Relaxed structures from a DFT study of interstitial O near the interface of amorphous SiO2 on amorphous InGaZnO4 (model 2)

They can include metastable forms and reference structures, such as a clean host or a free molecule. Learned potentials proposed many of the starting structures, and made any amorphous part.

A periodic cell (Ga20In20O151Si35Zn20, charge -1, net moment 1 μB), relaxed in HSE06:
246
Lattice="11 0 0 0 11 0 0 0 26.7144" pbc="T T T"
In 10.858 9.185 0.041
In 8.398 5.73 0.128
O 1.667 6.827 0.143
O 3.549 9.129 0.067
Zn 8.877 1.129 0.278
O 6.912 1.386 0.287
Zn 10.613 3.336 0.57
O 7.241 3.942 0.574
O 6.806 6.971 0.738
O 9.993 7.328 0.667
O 6.732 9.531 0.928
O 9.589 10.519 1.037
Ga 2.505 10.53 1.062
Zn 5.881 0.234 1.437
Zn 0.338 6.119 1.441
Zn 3 7.762 1.353
O 1.317 9.155 1.602
Zn 2.295 2.604 1.716
O 9.415 2.404 1.777
O 4.013 6.202 1.78
O 4.079 0.035 1.908
O 0.875 4.107 1.901
O 1.49 0.886 2.022
O 9.017 5.406 2.212
In 8.261 9.484 2.439
Zn 10.451 0.808 2.47
In 5.822 6.568 2.561
In 7.962 3.599 2.835
O 9.938 8.187 2.755
O 3.28 3.367 3.136
O 1.218 6.654 3.125
In 2.882 5.389 3.347
O 3.26 8.676 3.285
O 6.579 2.114 3.435
Ga 1.309 8.506 3.402
Ga 8.986 6.766 3.465
O 7.329 7.756 3.457
O 6.31 10.396 3.519
O 8.89 0.05 3.603
O 6.477 4.93 3.582
Ga 4.434 10.085 3.632
In 0.2 3.616 3.831
Zn 1.892 0.646 4.018
Zn 4.754 2.451 3.985
O 0.283 1.635 4.278
O 3.753 0.634 4.481
Ga 7.278 0.773 4.515
O 9.333 3.867 4.5
O 4.333 6.277 4.589
O 0.873 9.895 4.556
Zn 10.1 0.205 5.174
O 1.553 4.63 5.212
O 9.463 6.703 5.238
Zn 6.711 8.613 5.241
Ga 5.782 5.149 5.299
O 4.786 9.18 5.447
O 4.637 3.65 5.692
O 1.791 7.705 5.687
Ga 3.689 7.679 5.673
O 8.593 1.307 5.79
O 6.55 6.768 6.073
O 8.137 9.588 6.118
O 6.101 1.011 6.229
Ga 2.838 3.647 6.219
O 7.226 4.338 6.343
In 0.319 6.274 6.252
Ga 1.126 9.422 6.422
In 4.17 0.253 6.524
In 9.122 3.173 6.503
O 2.545 1.845 6.592
Ga 8.227 6.011 6.554
O 0.084 10.953 6.869
Zn 6.184 2.857 7.249
Zn 7.718 0.36 7.333
O 9.753 5.137 7.264
O 4.026 6.84 7.296
O 2.724 9.868 7.259
Ga 0.958 1.409 7.509
O 10.863 8.372 7.49
Ga 9.027 8.852 7.516
O 10.899 2.877 7.622
O 2.81 4.196 7.956
Zn 5.886 7.037 7.999
O 8.286 7.254 8.043
O 7.957 2.272 8.181
O 1.059 6.131 8.32
Ga 2.923 6.007 8.475
O 4.455 0.565 8.632
Zn 0.002 4.475 8.771
O 8.341 10.062 8.792
Zn 3.277 2.517 8.874
O 5.37 3.089 9.015
O 5.52 8.682 8.967
O 6.756 5.594 9.096
In 3.656 9.623 9.133
O 1.659 1.354 9.217
Ga 0.565 7.834 9.268
Ga 8.503 6.179 9.638
O 2.507 7.827 9.667
Ga 8.515 2.691 9.848
Ga 5.498 4.643 10.012
O 3.962 5.705 9.994
Zn 9.734 10.586 10.056
O 9.26 4.419 10.163
O 10.161 7.047 10.159
O 0.331 9.513 10.191
O 9.87 1.513 10.258
In 5.222 1.381 10.42
In 6.945 9.035 10.361
Ga 0.614 1.984 10.555
O 0.926 3.824 10.828
O 3.66 2.726 10.854
O 3.455 10.512 11.039
O 7.271 2.173 11.145
O 7.791 7.182 11.103
Ga 3.559 7.126 11.234
O 6.022 10.687 11.359
O 8.625 9.779 11.566
Ga 2.645 3.971 11.653
In 1.542 10.123 11.738
O 5.821 4.754 11.841
Zn 10.417 4.714 11.884
O 5.204 7.899 11.893
O 0.879 1.11 12.132
In 9.599 7.961 12.127
O 2.825 5.724 12.316
O 2.642 8.301 12.418
In 7.578 0.445 12.473
Zn 6.878 3.421 12.724
In 6.629 6.466 12.723
O 10.691 6.345 12.798
In 4.33 9.685 12.79
Zn 1.345 7.087 13.267
O 0.25 9.081 13.331
O 2.575 3.432 13.427
O 6.19 1.85 13.546
O 10.322 3.455 13.61
O 8.068 4.728 13.58
O 8.111 7.599 13.781
O 2.383 10.559 13.815
O 8.914 0.697 13.91
In 0.953 2.119 13.903
O 5.544 10.496 14.224
In 3.417 5.107 14.267
O 5.242 6.229 14.409
Si 1.095 9.882 14.487
Si 9.171 4.075 14.594
Si 5.594 1.003 14.792
O 0.124 0.08 15.037
O 2.135 6.515 15.134
O 4.143 1.581 15.226
Si 9.488 10.956 15.182
Si 8.142 8.083 15.319
O 8.967 9.453 15.364
O 8.323 3.009 15.482
O 4.011 8.254 15.605
O 1.64 2.513 15.745
Si 5.278 7.25 15.694
O 9.89 4.983 15.758
O 6.583 8.153 15.782
O 1.434 8.946 15.76
O 6.562 1.163 16.097
Si 3.167 2.46 16.132
Si 2.512 7.798 16.064
O 3.878 4.028 16.167
O 9.135 0.736 16.546
Si 7.966 1.842 16.531
O 8.812 7.167 16.451
O 5.076 6.261 16.962
Si 9.433 5.825 17.062
Si 4.683 4.772 17.425
O 2.575 7.559 17.645
O 3.216 1.987 17.659
O 5.989 3.952 17.797
O 7.962 2.41 18.044
O 8.343 5.041 17.961
O 10.607 6.241 18.101
O 0.82 0.791 18.367
Si 7.431 3.845 18.529
O 3.73 4.81 18.701
Si 2.069 1.79 18.763
O 1.435 3.194 19.243
Si 2.634 7.922 19.215
O 9.957 9.78 19.185
Si 10.92 0.065 19.513
O 3.051 9.453 19.494
Si 10.897 6.564 19.669
O 1.195 7.509 19.797
O 2.949 1.1 19.932
O 3.717 7.038 20.006
O 7.341 3.905 20.131
Si 3.833 5.448 20.193
O 9.97 1.155 20.262
O 0.116 5.144 20.434
O 9.741 7.45 20.387
Si 9.344 9.012 20.521
Si 2.612 10.638 20.516
Si 1.258 4.006 20.63
O 1.014 10.545 20.601
O 7.75 9.059 20.835
O 5.234 5.205 20.89
O 2.63 4.777 21.023
Si 6.537 4.445 21.433
O 7.771 0.55 21.709
Si 9.392 0.621 21.687
O 9.843 10.019 21.744
O 0.97 2.896 21.762
O 3.253 10.582 21.963
O 5.68 9.801 22.148
Si 7.266 10.024 22.078
O 6.027 3.205 22.325
O 7.415 5.479 22.271
O 9.992 1.56 22.848
Si 4.508 10.559 22.954
Si 0.419 2.281 23.143
O 8.776 7.499 23.346
O 5.144 0.976 23.373
O 9.704 5.133 23.439
Si 8.305 5.958 23.538
O 7.861 9.832 23.577
Si 5.472 2.519 23.66
O 1.321 1.213 23.97
O 4.043 3.128 24.167
O 0.433 3.478 24.206
Si 8.848 8.781 24.335
O 3.959 9.83 24.262
O 1.014 5.987 24.456
Si 10.816 4.91 24.559
O 6.549 2.765 24.848
O 3.254 7.324 24.824
O 10.3 9.269 24.777
O 7.616 5.712 24.94
Si 4.044 8.647 25.338
Si 2.239 6.253 25.484
O 5.602 8.276 25.469
Si 1.159 1.234 25.6
Si 3.537 3.354 25.678
O 2.98 4.838 25.798
O 8.14 8.422 25.755
O 10.717 1.734 26.137
O 10.244 4.838 26.09
O 2.343 2.318 26.203
O 1.513 10.783 26.185
Si 6.393 2.847 26.476
Si 6.763 8.331 26.564
O 4.764 3.035 26.706

A periodic cell (Ga20In20O151Si35Zn20, charge -2), relaxed in HSE06:
246
Lattice="11 0 0 0 11 0 0 0 26.7144" pbc="T T T"
O 1.545 6.896 0.037
In 8.458 5.85 0.114
O 3.454 9.08 0.098
Zn 8.921 1.06 0.278
O 6.969 1.416 0.266
Zn 10.585 3.344 0.547
O 7.274 3.994 0.566
O 9.876 7.363 0.632
O 6.801 7.031 0.715
O 6.86 9.605 1.028
O 9.75 10.476 1.02
Ga 2.505 10.507 1.083
Zn 0.2 6.172 1.418
Zn 2.792 7.702 1.41
Zn 6.019 0.337 1.583
Zn 2.245 2.611 1.698
O 4.018 6.29 1.734
O 1.35 9.13 1.708
O 9.406 2.387 1.756
O 0.851 4.091 1.887
O 4.157 10.957 1.876
O 1.544 0.868 2.034
O 9.085 5.422 2.265
In 8.546 9.35 2.38
Zn 10.482 0.826 2.466
In 5.844 6.57 2.531
In 7.942 3.592 2.789
O 3.325 3.361 3.042
O 1.336 6.663 2.952
O 6.531 1.99 3.287
In 2.912 5.351 3.272
O 10.105 8.22 3.28
O 7.42 7.735 3.39
O 8.837 0.024 3.545
Ga 0.991 8.47 3.528
O 6.442 4.89 3.553
Ga 9.04 6.735 3.582
Ga 4.399 10.168 3.58
O 3.261 8.733 3.669
O 6.248 10.286 3.732
In 0.145 3.67 3.821
Zn 4.753 2.469 3.991
Zn 1.879 0.681 4.064
O 0.254 1.679 4.221
O 3.753 0.665 4.491
Ga 7.258 0.745 4.503
O 9.265 3.842 4.499
O 4.345 6.316 4.48
O 0.826 10.036 4.602
Zn 10.093 0.218 5.132
Zn 6.747 8.714 5.079
O 1.509 4.648 5.198
Ga 5.721 5.182 5.277
O 9.365 6.596 5.376
Ga 3.511 7.794 5.382
O 1.534 7.751 5.532
O 4.555 3.692 5.626
O 8.575 1.304 5.74
O 4.853 9.113 5.848
O 6.52 6.809 6.02
O 6.087 1.038 6.219
Ga 2.777 3.652 6.226
O 8.108 9.549 6.192
In 0.233 6.264 6.335
O 7.129 4.351 6.362
Ga 0.996 9.46 6.441
In 4.177 0.193 6.524
In 9.099 3.175 6.511
O 2.528 1.835 6.585
Ga 8.1 5.979 6.684
O 10.967 10.985 6.929
O 3.773 6.883 7.054
Zn 6.185 2.818 7.244
Zn 7.757 0.346 7.319
O 2.584 9.909 7.278
O 9.651 5.12 7.408
Zn 5.492 7.764 7.396
Ga 0.945 1.401 7.508
O 10.957 2.925 7.493
O 10.779 8.35 7.534
Ga 8.927 8.75 7.596
O 2.765 4.208 7.971
O 7.979 2.243 8.156
O 8.116 7.172 8.197
O 1.056 6.142 8.337
Ga 2.958 6.032 8.422
O 4.396 0.551 8.615
Zn 0.082 4.424 8.758
O 8.289 10.014 8.835
Zn 3.25 2.522 8.893
O 5.279 3.06 8.937
O 5.4 8.723 9.006
In 3.524 9.677 9.144
O 1.598 1.415 9.241
Ga 0.58 7.86 9.281
O 7.298 4.74 9.509
Ga 8.64 6.064 9.704
O 2.519 7.801 9.657
Ga 8.386 2.97 9.802
O 4.213 5.834 9.824
Ga 5.55 4.549 10.039
Zn 9.734 10.625 10.012
O 0.395 9.592 10.134
O 9.629 4.4 10.215
O 10.175 7.136 10.198
O 9.744 1.575 10.271
In 6.931 8.951 10.346
In 5.248 1.334 10.367
Ga 0.496 1.998 10.575
O 3.773 2.726 10.878
O 1.042 3.763 10.927
O 7.218 2.227 11.112
O 7.793 7.101 11.096
O 3.456 10.568 11.051
Ga 3.652 7.114 11.168
O 6.069 10.666 11.341
O 8.657 9.747 11.549
Ga 2.72 3.893 11.709
In 1.546 10.151 11.752
O 5.681 4.748 11.931
Zn 10.57 4.699 11.944
O 5.274 7.906 11.868
O 0.829 1.11 12.147
In 9.598 7.946 12.15
O 2.906 5.702 12.229
In 7.688 0.501 12.338
O 2.712 8.301 12.368
Zn 6.791 3.403 12.732
In 6.651 6.425 12.727
In 4.384 9.693 12.74
O 10.741 6.356 12.829
Zn 1.402 7.123 13.212
O 0.288 9.072 13.327
O 6.235 1.774 13.531
O 2.615 3.447 13.494
O 10.328 3.447 13.64
O 8.037 4.694 13.581
O 8.126 7.567 13.803
O 2.386 10.572 13.813
O 8.912 0.675 13.894
In 0.964 2.115 13.912
In 3.485 5.156 14.217
O 5.48 10.448 14.273
O 5.272 6.281 14.429
Si 1.111 9.886 14.492
Si 9.149 4.056 14.593
Si 5.603 0.963 14.779
O 0.127 0.075 15.037
O 2.183 6.541 15.096
O 4.175 1.615 15.204
Si 9.492 10.946 15.164
Si 8.162 8.075 15.333
O 9.005 9.433 15.358
O 8.306 2.991 15.486
Si 5.304 7.28 15.728
O 4.034 8.275 15.672
O 1.648 2.489 15.757
O 9.86 4.971 15.758
O 6.612 8.178 15.817
O 1.452 8.954 15.769
O 6.561 1.123 16.098
Si 3.187 2.479 16.107
Si 2.527 7.801 16.066
O 3.886 4.053 16.152
O 9.135 0.72 16.534
Si 7.957 1.815 16.526
O 8.819 7.164 16.48
O 5.114 6.264 16.981
Si 9.425 5.807 17.07
Si 4.692 4.774 17.417
O 3.242 2.005 17.64
O 2.551 7.526 17.648
O 5.985 3.935 17.797
O 7.954 2.386 18.041
O 8.338 5.022 17.974
O 10.61 6.207 18.106
O 0.841 0.774 18.341
Si 7.425 3.82 18.529
Si 2.089 1.781 18.733
O 3.735 4.809 18.692
O 1.442 3.176 19.229
Si 2.624 7.901 19.214
O 9.969 9.765 19.16
Si 10.934 0.053 19.486
O 3.05 9.431 19.488
Si 10.894 6.542 19.672
O 1.187 7.493 19.805
O 2.97 1.081 19.897
O 3.709 7.023 20.011
O 7.334 3.875 20.133
O 9.982 1.148 20.223
Si 3.836 5.433 20.188
O 0.124 5.122 20.437
O 9.728 7.437 20.37
Si 9.338 9.004 20.495
Si 2.624 10.63 20.502
Si 1.266 3.979 20.622
O 1.025 10.543 20.583
O 7.741 9.066 20.813
O 5.24 5.197 20.882
O 2.638 4.751 21.015
Si 6.534 4.423 21.436
O 7.771 0.56 21.649
Si 9.395 0.615 21.647
O 0.989 2.857 21.744
O 9.847 10.015 21.705
O 3.265 10.588 21.949
Si 7.267 10.042 22.057
O 5.683 9.821 22.174
O 6.002 3.184 22.318
O 7.418 5.449 22.275
O 9.998 1.536 22.816
Si 4.491 10.557 22.98
Si 0.424 2.252 23.128
O 8.709 7.529 23.325
O 5.103 0.982 23.421
O 9.725 5.194 23.417
Si 8.301 5.972 23.536
O 7.9 9.891 23.54
Si 5.46 2.529 23.677
O 1.326 1.195 23.969
O 4.05 3.178 24.186
O 0.399 3.458 24.167
Si 8.846 8.811 24.314
O 3.899 9.806 24.259
O 1.08 5.934 24.381
Si 10.834 4.909 24.529
O 10.324 9.243 24.723
O 6.564 2.787 24.836
O 7.627 5.721 24.939
O 3.327 7.282 24.852
Si 4.024 8.658 25.384
Si 2.242 6.248 25.468
O 5.603 8.446 25.549
Si 1.173 1.212 25.604
Si 3.55 3.366 25.709
O 8.113 8.531 25.729
O 2.953 4.836 25.88
O 10.736 1.725 26.133
O 10.267 4.829 26.053
O 2.367 2.298 26.194
O 1.522 10.761 26.192
Si 6.439 2.88 26.471
Si 6.788 8.439 26.618
O 4.803 3.051 26.706
In 10.933 9.035 26.695

A periodic cell (Ga20In20O151Si35Zn20, charge +2, net moment 2 μB), relaxed in HSE06:
246
Lattice="11 0 0 0 11 0 0 0 26.7144" pbc="T T T"
O 1.27 6.975 0.015
In 0.014 9.178 0.042
Zn 8.917 1.052 0.219
O 6.89 1.31 0.191
O 3.499 9.093 0.165
Zn 10.575 3.392 0.508
O 7.16 3.815 0.549
O 6.67 6.809 0.692
O 6.832 9.385 0.925
Zn 5.8 10.994 0.975
O 9.701 10.499 1.063
Ga 2.498 10.565 1.168
Zn 2.702 7.649 1.291
Zn 0.129 6.169 1.534
O 9.901 7.905 1.475
O 9.393 2.367 1.706
Zn 2.242 2.643 1.669
O 3.94 6.271 1.708
O 9.158 5.606 1.795
O 1.386 9.178 1.807
O 4.18 0.009 1.872
O 0.822 4.154 1.865
O 1.574 0.913 2.143
In 8.428 9.313 2.401
Zn 10.517 0.81 2.475
In 7.824 3.348 2.619
In 5.714 6.685 2.551
O 1.402 6.785 2.942
O 3.288 3.372 3.059
In 2.894 5.367 3.292
O 7.475 7.642 3.406
O 6.515 2.032 3.456
O 6.763 5.077 3.511
Ga 8.5 6.007 3.516
Ga 4.532 10.243 3.554
O 8.895 10.94 3.575
Ga 1.475 8.568 3.671
O 3.438 8.76 3.708
In 0.16 3.724 3.797
O 6.365 10.19 3.759
Zn 4.696 2.438 4.012
O 10.2 8.151 4.061
O 0.145 1.763 4.21
O 9.206 4.284 4.164
Zn 1.909 0.907 4.32
O 4.494 6.331 4.402
Ga 7.302 0.714 4.528
O 9.975 6.952 4.513
O 3.871 0.645 4.555
O 0.98 10.112 4.649
O 1.526 4.748 5.134
Zn 10.085 0.186 5.166
Zn 6.898 8.697 5.163
Ga 5.782 5.18 5.29
Ga 3.684 7.781 5.439
O 4.549 3.751 5.542
O 1.74 7.793 5.534
O 8.656 1.485 5.642
O 5.019 9.056 5.92
O 6.617 6.77 6.114
O 8.37 9.594 6.074
O 2.309 1.914 6.24
Ga 2.783 3.701 6.168
O 6.238 0.961 6.262
O 7.093 4.257 6.33
In 0.387 6.34 6.33
In 9.098 3.348 6.417
Ga 1.104 9.575 6.492
In 4.361 0.081 6.559
O 9.556 5.414 6.806
O 10.995 0.066 6.927
O 3.905 6.745 7.004
Zn 7.962 0.467 7.339
Zn 6.253 2.736 7.281
Ga 7.783 5.865 7.255
O 2.724 9.91 7.275
Ga 0.883 1.584 7.423
O 10.914 3.146 7.47
Zn 5.519 7.761 7.486
O 10.928 8.375 7.468
Ga 9.086 8.882 7.588
O 2.821 4.189 7.926
O 8.107 2.35 8.133
O 1.079 6.104 8.319
O 8.296 7.395 8.294
Ga 3.004 6.038 8.418
O 4.435 0.667 8.593
O 8.403 10.152 8.773
Zn 3.373 2.55 8.876
Zn 0.265 4.406 8.939
O 5.432 3.122 8.974
O 7.25 5.268 8.987
O 5.447 8.81 9.008
O 1.685 1.508 9.07
In 3.562 9.754 9.203
Ga 0.672 7.887 9.297
O 2.588 7.784 9.564
Ga 8.641 2.731 9.839
O 4.26 5.852 9.786
Ga 8.732 6.206 9.808
Ga 5.718 4.706 9.883
O 0.502 9.632 10.065
Zn 9.794 10.584 10.091
O 9.99 1.523 10.16
O 9.513 4.42 10.169
O 10.309 7.145 10.251
In 5.343 1.415 10.407
In 6.979 8.96 10.358
Ga 0.723 1.944 10.547
O 3.732 2.664 10.839
O 1.053 3.798 10.81
O 7.377 2.163 11.096
O 3.461 10.571 11.08
Ga 3.721 7.09 11.168
O 7.855 7.13 11.155
O 6.076 10.678 11.274
O 8.676 9.734 11.542
Ga 2.757 3.898 11.676
O 5.982 4.765 11.701
In 1.563 10.095 11.781
O 5.319 7.913 11.861
Zn 10.547 4.654 11.97
O 0.937 1.096 12.129
O 3.037 5.658 12.221
In 9.635 7.95 12.263
O 2.713 8.244 12.302
In 7.563 0.381 12.497
Zn 6.943 3.403 12.672
O 10.779 6.314 12.82
In 6.687 6.42 12.776
In 4.363 9.653 12.78
Zn 1.449 7.055 13.21
O 0.307 9.047 13.308
O 2.557 3.426 13.432
O 6.172 1.865 13.486
O 10.336 3.446 13.615
O 8.091 4.727 13.555
O 8.155 7.567 13.824
O 2.441 10.459 13.818
O 8.971 0.661 13.853
In 0.939 2.095 13.919
O 5.635 10.501 14.13
In 3.449 5.065 14.282
O 5.262 6.211 14.389
Si 1.133 9.836 14.505
Si 9.173 4.072 14.597
Si 5.609 1.001 14.749
O 0.161 0.05 14.998
O 2.167 6.494 15.074
O 4.149 1.516 15.226
Si 9.52 10.937 15.152
O 8.994 9.439 15.344
O 8.315 2.98 15.426
Si 8.159 8.073 15.363
O 4.021 8.218 15.613
O 1.642 2.446 15.743
Si 5.291 7.216 15.699
O 9.858 4.977 15.77
O 6.589 8.133 15.779
O 1.43 8.892 15.768
O 6.593 1.127 16.034
Si 3.164 2.385 16.149
Si 2.521 7.748 16.06
O 3.867 3.959 16.151
O 9.174 0.733 16.499
Si 7.985 1.815 16.488
O 8.825 7.175 16.502
O 5.087 6.191 16.932
Si 9.386 5.794 17.092
Si 4.652 4.717 17.416
O 2.551 7.471 17.63
O 3.17 1.91 17.676
O 5.921 3.858 17.818
O 8.242 5.014 17.924
O 7.968 2.373 17.994
O 10.542 6.152 18.16
O 0.746 0.743 18.42
Si 7.389 3.779 18.497
O 3.645 4.802 18.646
Si 2.02 1.726 18.79
Si 2.573 7.877 19.195
O 1.399 3.14 19.262
O 9.861 9.739 19.27
O 2.978 9.415 19.442
Si 10.851 0.014 19.57
Si 10.851 6.515 19.713
O 1.13 7.487 19.777
O 2.889 1.035 19.973
O 3.647 7.008 20.013
O 7.318 3.772 20.101
Si 3.785 5.417 20.144
O 9.911 1.09 20.36
O 0.113 5.109 20.494
O 9.696 7.393 20.453
Si 2.552 10.556 20.514
Si 1.249 3.961 20.644
Si 9.292 8.951 20.609
O 0.956 10.473 20.638
O 5.23 5.183 20.745
O 2.638 4.709 21.022
O 7.703 8.997 20.988
Si 6.489 4.403 21.332
Si 9.382 0.546 21.795
O 0.972 2.855 21.794
O 7.765 0.481 21.938
O 9.813 9.939 21.85
O 3.201 10.405 21.96
O 7.407 5.469 22.093
Si 7.251 9.951 22.244
O 5.92 3.245 22.303
O 5.664 9.803 22.361
O 10.021 1.484 22.942
Si 4.398 10.553 22.999
Si 0.439 2.231 23.164
O 4.857 1.059 23.338
O 9.621 4.937 23.361
Si 8.259 5.828 23.398
O 8.854 7.34 23.372
Si 5.305 2.572 23.603
O 7.843 9.652 23.746
O 1.354 1.175 24.018
O 3.947 3.298 24.184
O 0.448 3.428 24.249
O 0.928 5.965 24.347
Si 8.872 8.586 24.391
O 3.872 9.881 24.37
Si 10.758 4.851 24.47
O 7.428 5.537 24.727
O 6.419 2.701 24.791
O 3.157 7.342 24.925
O 10.299 9.11 24.873
Si 3.982 8.662 25.401
Si 2.05 6.295 25.459
O 5.566 8.323 25.495
Si 1.154 1.235 25.628
Si 3.436 3.446 25.697
O 8.182 8.046 25.806
O 2.777 4.896 25.931
O 10.148 4.873 26.003
O 10.704 1.72 26.163
O 2.3 2.341 26.241
O 1.504 10.793 26.281
Si 6.284 2.754 26.397
Si 6.752 8.179 26.546
In 8.177 5.554 26.59
O 4.689 3.052 26.692

A periodic cell (Ga20In20O150Si35Zn20), relaxed in r2SCAN:
245
Lattice="11 0 0 0 11 0 0 0 26.7144" pbc="T T T"
O 6.84 1.368 0.11
O 1.186 7.002 0.096
Zn 8.836 1.141 0.241
O 3.553 9.072 0.244
In 10.962 9.094 0.317
Zn 10.563 3.333 0.528
O 7.162 3.868 0.57
Zn 5.682 0.084 0.812
O 6.634 6.862 0.815
O 6.719 9.482 0.86
O 9.577 10.554 0.988
Ga 2.498 10.513 1.157
Zn 0.228 5.919 1.462
Zn 2.82 7.702 1.628
O 9.337 2.426 1.73
Zn 2.282 2.547 1.675
O 3.903 6.117 1.698
O 4.141 0.155 1.813
O 0.855 4.02 1.867
O 9.213 5.545 1.885
O 1.442 9.145 1.892
O 1.474 0.855 2.077
O 9.991 8.179 2.231
In 8.258 9.573 2.399
Zn 10.444 0.876 2.486
In 5.596 6.816 2.689
In 7.924 3.654 2.781
O 1.345 6.66 2.901
O 3.229 3.231 3.143
In 2.884 5.262 3.305
Ga 9.044 6.803 3.264
O 4.106 8.474 3.267
O 7.472 7.808 3.417
Ga 4.65 10.2 3.423
O 6.575 2.175 3.464
O 6.601 5.122 3.509
O 8.927 0.115 3.564
Ga 0.567 8.266 3.575
O 6.464 10.332 3.708
In 0.234 3.619 3.867
Zn 4.738 2.401 3.979
Zn 1.86 0.62 4.088
O 0.251 1.647 4.299
O 3.772 0.491 4.428
O 9.334 4.124 4.371
Ga 7.324 0.853 4.518
O 4.374 6.194 4.519
O 0.677 9.91 4.541
O 10.236 7.167 4.62
Zn 10.055 0.139 5.203
O 1.596 4.683 5.164
Ga 5.835 5.137 5.229
Zn 6.877 8.727 5.162
Ga 3.673 7.735 5.387
O 1.794 7.812 5.452
O 4.638 3.633 5.602
O 8.645 1.431 5.737
O 4.963 9.08 5.82
O 6.612 6.799 6.117
O 8.341 9.63 6.065
O 6.16 1.001 6.225
Ga 2.856 3.642 6.177
In 0.306 6.348 6.231
O 7.116 4.28 6.349
O 2.51 1.823 6.405
In 9.114 3.342 6.404
Ga 1.101 9.47 6.387
In 4.233 0.174 6.491
O 0.048 10.996 6.912
O 9.584 5.363 7.137
O 3.886 6.836 7.06
Zn 6.165 2.779 7.221
O 2.679 9.911 7.233
Zn 7.862 0.481 7.341
Ga 7.759 5.876 7.264
Ga 0.947 1.498 7.413
O 10.962 3.057 7.43
Zn 5.52 7.809 7.436
O 10.907 8.354 7.46
Ga 9.083 8.893 7.547
O 2.853 4.176 7.925
O 8.047 2.363 8.137
O 1.082 6.117 8.259
O 8.237 7.459 8.329
Ga 2.989 6.011 8.387
O 4.429 0.649 8.583
Zn 0.092 4.479 8.764
O 8.386 10.174 8.761
Zn 3.345 2.519 8.853
O 5.418 3.109 8.977
O 7.199 5.303 9.014
O 5.436 8.81 8.995
O 1.677 1.438 9.111
In 3.539 9.749 9.145
Ga 0.663 7.865 9.247
O 2.572 7.804 9.591
Ga 8.595 2.746 9.82
O 4.195 5.815 9.814
Ga 8.722 6.209 9.78
Ga 5.676 4.696 9.884
Zn 9.821 10.611 10.026
O 0.479 9.609 10.056
O 9.947 1.542 10.176
O 9.486 4.421 10.17
O 10.329 7.099 10.247
In 7.037 8.975 10.263
In 5.304 1.386 10.393
Ga 0.686 1.998 10.52
O 3.702 2.662 10.835
O 1.033 3.832 10.807
O 3.482 10.599 11.049
O 7.352 2.178 11.107
Ga 3.692 7.115 11.141
O 7.876 7.149 11.153
O 6.09 10.653 11.289
O 8.716 9.762 11.514
Ga 2.738 3.927 11.64
O 5.934 4.766 11.72
In 1.571 10.129 11.741
O 5.307 7.896 11.849
Zn 10.562 4.694 11.92
O 0.897 1.115 12.102
O 2.979 5.695 12.226
In 9.656 7.966 12.228
O 2.715 8.281 12.32
In 7.622 0.415 12.437
Zn 6.916 3.413 12.672
In 6.687 6.44 12.748
In 4.408 9.676 12.731
O 10.769 6.317 12.862
Zn 1.456 7.059 13.17
O 0.297 9.08 13.296
O 2.582 3.423 13.414
O 6.177 1.861 13.494
O 10.338 3.48 13.616
O 8.072 4.751 13.552
O 8.163 7.591 13.822
O 2.432 10.524 13.802
O 8.972 0.718 13.862
In 0.946 2.107 13.889
O 5.611 10.488 14.179
In 3.456 5.079 14.251
O 5.27 6.221 14.395
Si 1.135 9.868 14.479
Si 9.169 4.104 14.585
Si 5.61 1.001 14.754
O 0.162 0.073 15.01
O 2.164 6.498 15.083
O 4.151 1.53 15.243
Si 9.522 10.977 15.152
O 8.3 3.023 15.434
Si 8.164 8.102 15.355
O 8.974 9.485 15.354
O 4.024 8.233 15.627
O 1.628 2.47 15.738
Si 5.294 7.23 15.698
O 1.437 8.919 15.747
O 9.845 5.005 15.783
O 6.596 8.143 15.794
Si 2.515 7.766 16.047
O 6.593 1.148 16.051
Si 3.152 2.401 16.145
O 3.86 3.976 16.157
O 9.184 0.779 16.507
Si 7.983 1.851 16.491
O 8.847 7.224 16.512
O 5.093 6.209 16.947
Si 9.369 5.826 17.1
Si 4.637 4.737 17.42
O 2.527 7.507 17.631
O 3.15 1.925 17.681
O 5.891 3.867 17.863
O 8.2 5.061 17.923
O 7.967 2.412 18.005
O 10.508 6.163 18.205
O 0.742 0.747 18.48
Si 7.374 3.811 18.517
O 3.617 4.833 18.646
Si 2.024 1.74 18.817
Si 2.555 7.908 19.195
O 1.403 3.156 19.291
O 9.881 9.737 19.373
O 2.961 9.448 19.459
Si 10.863 0.026 19.652
Si 10.844 6.527 19.753
O 1.115 7.516 19.79
O 2.913 1.061 20
O 3.632 7.041 20.014
O 7.328 3.809 20.129
Si 3.788 5.449 20.142
O 9.91 1.098 20.436
O 0.131 5.123 20.534
O 9.705 7.391 20.54
Si 2.582 10.584 20.561
Si 1.268 3.972 20.681
O 5.253 5.242 20.713
Si 9.319 8.955 20.727
O 0.985 10.515 20.722
O 2.663 4.726 21.042
O 7.736 8.998 21.136
Si 6.476 4.434 21.357
O 1.001 2.858 21.825
Si 9.408 0.564 21.891
O 9.861 9.958 21.951
O 3.275 10.41 21.983
O 7.793 0.485 22.062
O 7.382 5.479 22.166
O 5.833 3.277 22.287
Si 7.296 9.953 22.405
O 5.71 9.81 22.521
O 10.042 1.534 23.009
Si 4.415 10.574 23.093
Si 0.476 2.263 23.221
O 4.849 1.096 23.401
O 9.59 4.918 23.421
Si 8.238 5.831 23.483
O 8.851 7.343 23.469
Si 5.253 2.636 23.634
O 7.923 9.665 23.893
O 1.384 1.186 24.045
O 3.878 3.34 24.201
O 0.498 3.484 24.273
O 0.867 6.033 24.393
Si 10.745 4.875 24.526
Si 8.915 8.552 24.546
O 3.863 9.901 24.451
O 6.381 2.836 24.788
O 7.409 5.56 24.813
O 3.09 7.372 24.973
O 10.351 8.99 25.069
Si 1.974 6.349 25.54
O 5.55 8.249 25.48
Si 3.968 8.648 25.466
Si 1.15 1.189 25.666
Si 3.379 3.482 25.732
O 8.177 8.012 25.94
O 2.672 4.911 25.96
O 10.692 1.713 26.139
O 10.142 4.87 26.062
O 2.299 2.316 26.268
O 1.495 10.741 26.285
Si 6.266 2.856 26.411
Si 6.691 8.182 26.602
O 4.66 3.128 26.703
In 8.159 5.607 26.702
